Relaxed structures from a DFT study of the etch step *WO2 + *F → WO2F(g) (the W is an adatom, and takes F from the terrace) on W(110) with 3.5 F per nm² on its terrace

They can include metastable forms and reference structures, such as a clean host or a free molecule. Learned potentials proposed many of the starting structures, and made any amorphous part.

A slab (F4O2W65), relaxed in r2SCAN+rVV10 with the first 32 atoms held:
71
Lattice="10.9511 0 0 -3.6504 10.3248 0 0 0 22.5" pbc="T T F"
W 0.913 1.291 6
W 3.65 1.291 6
W 6.388 1.291 6
W 9.126 1.291 6
W 0 3.872 6
W 2.738 3.872 6
W 5.475 3.872 6
W 8.213 3.872 6
W -0.913 6.453 6
W 1.825 6.453 6
W 4.563 6.453 6
W 7.301 6.453 6
W -1.825 9.034 6
W 0.913 9.034 6
W 3.65 9.034 6
W 6.388 9.034 6
W 0 0 8.235
W 2.738 0 8.235
W 5.476 0 8.235
W 8.213 0 8.235
W -0.913 2.581 8.235
W 1.825 2.581 8.235
W 4.563 2.581 8.235
W 7.301 2.581 8.235
W -1.825 5.162 8.235
W 0.913 5.162 8.235
W 3.65 5.162 8.235
W 6.388 5.162 8.235
W -2.738 7.744 8.235
W 0 7.744 8.235
W 2.738 7.744 8.235
W 5.475 7.744 8.235
W 2.712 3.838 10.421
W 6.415 9.06 10.431
W 0.903 1.296 10.471
W 3.656 1.28 10.489
W 6.386 1.293 10.501
W 9.109 1.306 10.48
W -0.011 3.872 10.472
W 5.471 3.87 10.495
W 8.184 3.884 10.5
W -0.916 6.462 10.472
W 1.825 6.454 10.468
W 4.562 6.457 10.458
W 7.294 6.472 10.469
W -1.81 9.037 10.505
W 0.938 9.012 10.534
W 3.656 9.04 10.468
W 8.179 -0.001 12.62
W 1.904 2.553 12.623
W 4.535 2.681 12.64
W 0.847 5.178 12.612
W 3.627 5.152 12.569
W 9.073 5.151 12.603
W 5.489 7.782 12.593
W -3.648 10.317 12.594
W 2.696 0.124 12.672
W 7.34 2.552 12.709
W 9.978 2.59 12.651
W -0.001 7.59 12.676
W 8.203 7.765 12.674
W 1.849 10.247 12.681
W 6.432 5.216 12.921
W 2.705 7.761 12.924
F 0.726 3.426 14.111
F 5.828 2.405 14.249
F 0.439 10.256 14.246
F -1.288 8 14.26
W 4.541 6.449 14.553
O 6.104 5.352 14.82
O 3.007 7.52 14.855

A slab (F4O2W65), relaxed in r2SCAN+rVV10 with the first 32 atoms held:
71
Lattice="10.9511 0 0 -3.6504 10.3248 0 0 0 22.5" pbc="T T F"
W 0.913 1.291 6
W 3.65 1.291 6
W 6.388 1.291 6
W 9.126 1.291 6
W 0 3.872 6
W 2.738 3.872 6
W 5.475 3.872 6
W 8.213 3.872 6
W -0.913 6.453 6
W 1.825 6.453 6
W 4.563 6.453 6
W 7.301 6.453 6
W -1.825 9.034 6
W 0.913 9.034 6
W 3.65 9.034 6
W 6.388 9.034 6
W 0 0 8.235
W 2.738 0 8.235
W 5.476 0 8.235
W 8.213 0 8.235
W -0.913 2.581 8.235
W 1.825 2.581 8.235
W 4.563 2.581 8.235
W 7.301 2.581 8.235
W -1.825 5.162 8.235
W 0.913 5.162 8.235
W 3.65 5.162 8.235
W 6.388 5.162 8.235
W -2.738 7.744 8.235
W 0 7.744 8.235
W 2.738 7.744 8.235
W 5.475 7.744 8.235
W 0.916 1.287 10.445
W 2.718 3.844 10.405
W 6.407 9.056 10.422
W 3.668 1.278 10.492
W 6.407 1.284 10.522
W 9.113 1.295 10.487
W -0.009 3.868 10.462
W 5.479 3.868 10.485
W 8.184 3.888 10.502
W 1.826 6.447 10.463
W -0.915 6.458 10.484
W 4.563 6.451 10.456
W 7.293 6.465 10.481
W -1.809 9.029 10.504
W 0.942 9.009 10.536
W 3.656 9.03 10.494
W 0.048 0.008 12.585
W -0.859 2.588 12.591
W 1.86 2.584 12.589
W 4.525 2.646 12.595
W 3.63 5.135 12.58
W 9.118 5.12 12.609
W 0.892 5.16 12.6
W 5.498 7.783 12.582
W 2.709 0.107 12.655
W 7.317 2.581 12.747
W -0.006 7.604 12.687
W -2.741 7.75 12.679
W 1.838 10.239 12.725
W 4.613 10.304 12.679
W 6.444 5.134 12.928
W 2.69 7.739 12.915
F 5.691 1.775 14.096
F 0.348 10.084 14.249
F 8.094 1.327 14.302
F -1.321 7.884 14.289
W 4.57 6.459 14.548
O 6.104 5.34 14.833
O 3.022 7.517 14.846

A slab (F4O2W65), relaxed in r2SCAN+rVV10 with the first 32 atoms held:
71
Lattice="10.9511 0 0 -3.6504 10.3248 0 0 0 22.5" pbc="T T F"
W 0.913 1.291 6
W 3.65 1.291 6
W 6.388 1.291 6
W 9.126 1.291 6
W 0 3.872 6
W 2.738 3.872 6
W 5.475 3.872 6
W 8.213 3.872 6
W -0.913 6.453 6
W 1.825 6.453 6
W 4.563 6.453 6
W 7.301 6.453 6
W -1.825 9.034 6
W 0.913 9.034 6
W 3.65 9.034 6
W 6.388 9.034 6
W 0 0 8.235
W 2.738 0 8.235
W 5.476 0 8.235
W 8.213 0 8.235
W -0.913 2.581 8.235
W 1.825 2.581 8.235
W 4.563 2.581 8.235
W 7.301 2.581 8.235
W -1.825 5.162 8.235
W 0.913 5.162 8.235
W 3.65 5.162 8.235
W 6.388 5.162 8.235
W -2.738 7.744 8.235
W 0 7.744 8.235
W 2.738 7.744 8.235
W 5.475 7.744 8.235
W 2.721 3.835 10.432
W 6.398 9.073 10.436
W 0.927 1.282 10.508
W 3.657 1.274 10.508
W 6.395 1.286 10.503
W 9.115 1.307 10.458
W 0.005 3.864 10.466
W 5.476 3.866 10.497
W 8.198 3.893 10.492
W -0.91 6.448 10.462
W 1.826 6.437 10.462
W 4.565 6.451 10.461
W 7.31 6.463 10.468
W -1.817 9.034 10.496
W 0.923 9.015 10.489
W 3.652 9.039 10.495
W 10.831 0.018 12.601
W -0.908 2.577 12.614
W 4.6 2.64 12.639
W 0.914 5.139 12.609
W 3.652 5.126 12.592
W -1.794 5.192 12.632
W -2.698 7.703 12.628
W 0.022 7.711 12.625
W 5.475 7.757 12.579
W 1.821 2.607 12.669
W 7.378 2.638 12.666
W -0.823 10.318 12.748
W 1.761 10.254 12.66
W 4.579 10.296 12.673
W 6.459 5.239 12.916
W 2.677 7.657 12.944
F -2.558 9.449 14.072
F 6.844 0.037 14.238
F 5.963 2.479 14.241
F 2.432 1.387 14.29
W 4.588 6.452 14.562
O 6.151 5.388 14.83
O 2.998 7.494 14.838

A slab (F3W64), relaxed in r2SCAN+rVV10 with the first 32 atoms held:
67
Lattice="10.9511 0 0 -3.6504 10.3248 0 0 0 22.5" pbc="T T F"
W 0.913 1.291 6
W 3.65 1.291 6
W 6.388 1.291 6
W 9.126 1.291 6
W 0 3.872 6
W 2.738 3.872 6
W 5.475 3.872 6
W 8.213 3.872 6
W -0.913 6.453 6
W 1.825 6.453 6
W 4.563 6.453 6
W 7.301 6.453 6
W -1.825 9.034 6
W 0.913 9.034 6
W 3.65 9.034 6
W 6.388 9.034 6
W 0 0 8.235
W 2.738 0 8.235
W 5.476 0 8.235
W 8.213 0 8.235
W -0.913 2.581 8.235
W 1.825 2.581 8.235
W 4.563 2.581 8.235
W 7.301 2.581 8.235
W -1.825 5.162 8.235
W 0.913 5.162 8.235
W 3.65 5.162 8.235
W 6.388 5.162 8.235
W -2.738 7.744 8.235
W 0 7.744 8.235
W 2.738 7.744 8.235
W 5.475 7.744 8.235
W 0.918 1.285 10.514
W 3.653 1.283 10.49
W 6.393 1.28 10.475
W 9.133 1.294 10.461
W 0.008 3.869 10.483
W 2.73 3.875 10.479
W 5.473 3.873 10.466
W 8.218 3.874 10.475
W -0.921 6.456 10.483
W 1.82 6.451 10.475
W 4.566 6.453 10.466
W 7.308 6.45 10.48
W -1.831 9.04 10.513
W 0.905 9.031 10.461
W 3.645 9.044 10.475
W 6.386 9.043 10.491
W 4.624 2.634 12.601
W 7.332 2.638 12.597
W 10.04 2.57 12.63
W 0.91 5.136 12.644
W 3.653 5.149 12.633
W -1.822 5.189 12.644
W 6.385 5.176 12.633
W 2.706 7.688 12.597
W 5.411 7.693 12.601
W -0.003 7.756 12.63
W 2.882 0.017 12.674
W 5.462 0.042 12.679
W 1.809 2.605 12.701
W -2.722 7.72 12.701
W 4.575 10.282 12.681
W 7.156 10.307 12.677
F 6.847 0.01 14.289
F 2.124 1.159 14.251
F -3.056 9.154 14.256

A slab (F4O2W65), relaxed in r2SCAN+rVV10 with the first 32 atoms held:
71
Lattice="10.9511 0 0 -3.6504 10.3248 0 0 0 22.5" pbc="T T F"
W 0.913 1.291 6
W 3.65 1.291 6
W 6.388 1.291 6
W 9.126 1.291 6
W 0 3.872 6
W 2.738 3.872 6
W 5.475 3.872 6
W 8.213 3.872 6
W -0.913 6.453 6
W 1.825 6.453 6
W 4.563 6.453 6
W 7.301 6.453 6
W -1.825 9.034 6
W 0.913 9.034 6
W 3.65 9.034 6
W 6.388 9.034 6
W 0 0 8.235
W 2.738 0 8.235
W 5.476 0 8.235
W 8.213 0 8.235
W -0.913 2.581 8.235
W 1.825 2.581 8.235
W 4.563 2.581 8.235
W 7.301 2.581 8.235
W -1.825 5.162 8.235
W 0.913 5.162 8.235
W 3.65 5.162 8.235
W 6.388 5.162 8.235
W -2.738 7.744 8.235
W 0 7.744 8.235
W 2.738 7.744 8.235
W 5.475 7.744 8.235
W 0.894 1.282 10.445
W 3.623 1.285 10.45
W 6.377 1.299 10.507
W 9.115 1.29 10.5
W 0.011 3.857 10.5
W 2.757 3.856 10.485
W 5.475 3.905 10.455
W 8.218 3.873 10.494
W 1.854 6.439 10.488
W -0.914 6.452 10.476
W 4.559 6.472 10.463
W 7.316 6.451 10.478
W -1.83 9.027 10.461
W 0.918 9.032 10.476
W 3.642 9.042 10.508
W 6.382 9.033 10.463
W 10.938 0.023 12.605
W 4.557 2.563 12.649
W 6.418 5.144 12.597
W 0.939 5.212 12.569
W -0.041 7.706 12.604
W 8.205 7.726 12.628
W 5.48 7.783 12.612
W -0.922 10.285 12.584
W 8.313 0.021 12.684
W -0.837 2.601 12.652
W 7.21 2.574 12.677
W 9.098 5.166 12.711
W 2.767 7.762 12.694
W 1.715 10.271 12.674
W 1.795 2.549 12.787
W 3.683 5.23 12.8
F 7.719 1.287 14.265
F 9.466 3.741 14.283
F 2.423 9.166 14.295
O 1.911 2.708 14.815
O 3.644 5.047 14.822
W 3.639 3.236 14.92
F 4.696 2.457 16.234

A slab (F4O2W65), relaxed in r2SCAN+rVV10 with the first 32 atoms held:
71
Lattice="10.9511 0 0 -3.6504 10.3248 0 0 0 22.5" pbc="T T F"
W 0.913 1.291 6
W 3.65 1.291 6
W 6.388 1.291 6
W 9.126 1.291 6
W 0 3.872 6
W 2.738 3.872 6
W 5.475 3.872 6
W 8.213 3.872 6
W -0.913 6.453 6
W 1.825 6.453 6
W 4.563 6.453 6
W 7.301 6.453 6
W -1.825 9.034 6
W 0.913 9.034 6
W 3.65 9.034 6
W 6.388 9.034 6
W 0 0 8.235
W 2.738 0 8.235
W 5.476 0 8.235
W 8.213 0 8.235
W -0.913 2.581 8.235
W 1.825 2.581 8.235
W 4.563 2.581 8.235
W 7.301 2.581 8.235
W -1.825 5.162 8.235
W 0.913 5.162 8.235
W 3.65 5.162 8.235
W 6.388 5.162 8.235
W -2.738 7.744 8.235
W 0 7.744 8.235
W 2.738 7.744 8.235
W 5.475 7.744 8.235
W 2.706 3.839 10.417
W 6.399 9.055 10.442
W 0.91 1.285 10.463
W 3.665 1.276 10.476
W 6.39 1.295 10.515
W 9.121 1.298 10.51
W -0.015 3.87 10.502
W 5.458 3.873 10.476
W 8.195 3.887 10.519
W -0.907 6.445 10.477
W 1.834 6.438 10.479
W 7.29 6.447 10.474
W 4.564 6.471 10.468
W -1.82 9.032 10.463
W 0.933 9.029 10.492
W 3.654 9.035 10.501
W 2.758 0.017 12.63
W 10.941 0.005 12.615
W 1.805 2.565 12.598
W 4.587 2.585 12.639
W 3.582 5.088 12.592
W -2.67 7.776 12.591
W 0.039 7.789 12.606
W 5.513 7.795 12.619
W 5.468 0.034 12.714
W 10.059 2.48 12.678
W 7.259 2.725 12.696
W 0.892 5.123 12.683
W 6.422 5.195 12.741
W -1.818 5.301 12.679
W 4.598 10.214 12.655
W 2.696 7.709 12.783
F 6.965 0.277 14.249
F 8.677 2.607 14.258
F -0.536 4.988 14.299
O 5.978 6.541 14.398
W 4.181 6.147 14.758
O 3.081 7.593 14.788
F 3.867 4.946 16.139

A slab (F4O2W65), relaxed in r2SCAN+rVV10 with the first 32 atoms held:
71
Lattice="10.9511 0 0 -3.6504 10.3248 0 0 0 22.5" pbc="T T F"
W 0.913 1.291 6
W 3.65 1.291 6
W 6.388 1.291 6
W 9.126 1.291 6
W 0 3.872 6
W 2.738 3.872 6
W 5.475 3.872 6
W 8.213 3.872 6
W -0.913 6.453 6
W 1.825 6.453 6
W 4.563 6.453 6
W 7.301 6.453 6
W -1.825 9.034 6
W 0.913 9.034 6
W 3.65 9.034 6
W 6.388 9.034 6
W 0 0 8.235
W 2.738 0 8.235
W 5.476 0 8.235
W 8.213 0 8.235
W -0.913 2.581 8.235
W 1.825 2.581 8.235
W 4.563 2.581 8.235
W 7.301 2.581 8.235
W -1.825 5.162 8.235
W 0.913 5.162 8.235
W 3.65 5.162 8.235
W 6.388 5.162 8.235
W -2.738 7.744 8.235
W 0 7.744 8.235
W 2.738 7.744 8.235
W 5.475 7.744 8.235
W 0.899 1.283 10.452
W 3.628 1.282 10.463
W 6.371 1.303 10.509
W 9.112 1.292 10.48
W 0.015 3.847 10.474
W 2.75 3.862 10.503
W 5.472 3.902 10.464
W 8.211 3.878 10.46
W -0.901 6.45 10.481
W 1.851 6.439 10.524
W 4.56 6.473 10.458
W 7.309 6.458 10.464
W -1.827 9.029 10.457
W 0.92 9.031 10.503
W 3.64 9.043 10.509
W 6.389 9.032 10.457
W 8.309 0.008 12.631
W 10.937 0.004 12.606
W 10.028 2.586 12.601
W 0.88 5.125 12.639
W 9.103 5.135 12.611
W 6.406 5.161 12.596
W -2.731 7.732 12.621
W -0.09 7.737 12.63
W 5.47 7.776 12.61
W -0.899 10.286 12.591
W 4.515 2.594 12.672
W 7.294 2.619 12.675
W 2.839 7.792 12.727
W 1.735 10.317 12.75
W 1.777 2.556 12.801
W 3.719 5.225 12.8
F 7.144 0.963 14.114
F 1.053 6.731 14.105
F 2.261 9.024 14.317
O 1.877 2.697 14.827
O 3.558 5.094 14.813
W 3.592 3.279 14.931
F 4.688 2.538 16.236
